Crystal record: Cs2Rb2OAt2 (I4/mmm)

The starting structure is a guess, made by putting other elements into another crystal's structure, with its cell estimated from like compounds, by learned potentials and a fit to DFT's volumes.

Method
Structure relaxed by HSE06 in our DFT code. Relaxed separately: r2SCAN (our DFT code) and the machine-learned potential PET-MAD-S 1.6.

Computing times, on virtual CPUs of a shared AMD EPYC server
Method | k-points | One run
HSE06 (our DFT code) | 4×4×4 | 57 s on 6 CPUs
HSE06 (VASP) | 3×3×3 | not given
r2SCAN (our DFT code) | 4×4×4 | 53 s on 1 CPU
r2SCAN+D4 (our DFT code) | 4×4×4 | 28 s on 1 CPU
TASK (VASP) | 4×4×4 | not given
PET-MAD-S 1.6 | n/a | under 1 s on 1 CPU
One run is the wall time to compute the 7-atom cell from scratch, at fixed geometry with those k-points, plus any analysis of its bands, orbitals and charges, which differs between methods. Semilocal runs correct the energies, forces and stresses of HSE06 (VASP) for a coarse k-mesh, and a single run's time leaves them out.

Spin-orbit coupling splits the 6p bands of At by 2 eV or more, so the gaps, masses and densities of states of a method without it are rough.

Structure
{"space_group": "I4/mmm (No. 139)", "abc_angstrom": [5.784, 5.784, 19.281], "angles": [90, 90, 90], "sites": [["O", "2a", 0, 0, 0], ["Rb", "4c", 0, 0.5, 0], ["Cs", "4e", 0, 0, 0.1426], ["At", "4e", 0, 0, 0.3618]]}

Stability
At 0 K, PBEsol in our DFT code finds no imaginary vibration at the zone centre.

Properties
Property | Method and value
Band gap (eV) | HSE06 gives 2.02, r2SCAN gives 1.33
Formation energy (eV/atom) | HSE06 gives −1.451, r2SCAN gives −1.547
Volume per atom (Å³) | HSE06 gives 46.08, r2SCAN gives 45.35, PET-MAD-S 1.6 gives 47.28
Bulk modulus (GPa) | PET-MAD-S 1.6 gives 9
Harmonic-mean electron mass (m_e) | r2SCAN gives 0.312
Shear modulus (GPa) | PET-MAD-S 1.6 gives 6

In HSE06 the gap is direct; the valence edge is mainly O p; the conduction edge is mainly At s and Cs s. TASK in the program VASP disagrees on the band gap, giving 3.19 eV. Local-orbital LDA in the program CP2K disagrees on the band gap, giving 0.70 eV.